Relaxed point defects in La3Ni6Zn5 (Immm)

Each is one defect in a periodic cell, named by the atoms that it adds and removes. Nearby atoms may have rearranged, and its site needn't be the most stable one. Unless it was free, the lattice is the bulk crystal's, which may come from another functional.

One Zn vacancy (La12Ni24Zn19), relaxed in r2SCAN:
55
Lattice="-6.3099 4.5541 6.1597 -6.3099 4.5541 -6.1597 -16.8263 0 0" pbc="T T T"
Zn -12.635 2.953 -3.859
Zn -4.217 3.014 -3.891
Zn -8.313 3.087 -3.883
Zn -16.927 6.022 -3.883
Zn -21.022 6.095 -3.891
Zn -12.604 6.155 -3.859
Zn -16.898 3.086 -3.84
Zn -25.168 6.022 -3.84
La -10.527 4.51 -2.283
La -14.712 4.598 -2.283
La -19.083 4.501 -2.007
La -22.983 4.608 -2.007
Ni -16.816 2.519 -1.28
Ni -12.641 2.499 -1.264
Ni -8.439 2.473 -1.306
Ni -25.249 6.589 -1.28
Ni -16.8 6.636 -1.306
Ni -12.599 6.61 -1.264
Ni -4.187 2.41 -1.217
Ni -21.053 6.698 -1.217
La -16.793 0.02 0
La -8.419 0.054 0
Ni -18.893 2.379 0
Ni -6.337 2.494 0
Ni -10.523 2.625 0
Ni -14.736 2.689 0
Zn -8.548 4.519 0
Zn -16.691 4.589 0
Zn -12.62 4.554 0
Ni -10.503 6.419 0
Ni -14.717 6.483 0
Ni -18.902 6.614 0
Ni -23.173 6.73 0
La -25.272 9.088 0
La -16.821 9.055 0
Ni -4.187 2.41 1.217
Ni -21.053 6.698 1.217
Ni -16.816 2.519 1.28
Ni -12.641 2.499 1.264
Ni -8.439 2.473 1.306
Ni -25.249 6.589 1.28
Ni -16.8 6.636 1.306
Ni -12.599 6.61 1.264
La -19.083 4.501 2.007
La -22.983 4.608 2.007
La -10.527 4.51 2.283
La -14.712 4.598 2.283
Zn -16.898 3.086 3.84
Zn -25.168 6.022 3.84
Zn -12.635 2.953 3.859
Zn -4.217 3.014 3.891
Zn -8.313 3.087 3.883
Zn -16.927 6.022 3.883
Zn -21.022 6.095 3.891
Zn -12.604 6.155 3.859

One interstitial H atom (HLa9Ni18Zn15), relaxed in r2SCAN with the lattice free:
43
Lattice="0 9.2228 0 -6.2868 -4.6113 6.1466 6.2868 4.6114 6.1466" pbc="T T T"
Zn 0.01 4.609 0.025
La 0.01 9.22 0.019
Ni 0.01 2.508 1.276
Ni 0.01 6.709 1.276
Zn -2.078 1.563 2.277
Zn 2.098 1.563 2.277
La -2.047 4.609 2.317
La 2.067 4.609 2.317
Zn -2.078 7.654 2.277
Zn 2.098 7.654 2.277
H 0.01 4.609 3.686
Zn 0.01 2.864 3.874
Zn 0.01 6.353 3.874
La 0.01 9.22 3.954
Ni -2.088 2.086 4.928
Ni 2.108 2.086 4.928
Ni -2.088 7.131 4.928
Ni 2.108 7.131 4.928
Ni -4.179 -1.903 6.176
Zn -2.124 -0.003 6.193
Ni -4.179 1.897 6.176
Ni 0.01 1.928 6.188
La -2.104 4.609 6.212
La 2.124 4.609 6.212
Ni 0.01 7.29 6.188
Ni 4.199 7.32 6.176
Zn 2.144 9.22 6.193
Ni 4.199 11.12 6.176
Ni -2.097 2.071 7.471
Ni 2.117 2.071 7.471
Ni -2.097 7.147 7.471
Ni 2.117 7.147 7.471
Zn 0.01 3.035 8.421
Zn 0.01 6.182 8.421
La 0.01 9.22 8.431
Zn -2.096 1.561 10.087
Zn 2.116 1.561 10.087
La -2.079 4.609 10.063
La 2.099 4.609 10.063
Zn -2.096 7.657 10.087
Zn 2.116 7.657 10.087
Ni 0.01 2.524 11.045
Ni 0.01 6.693 11.045
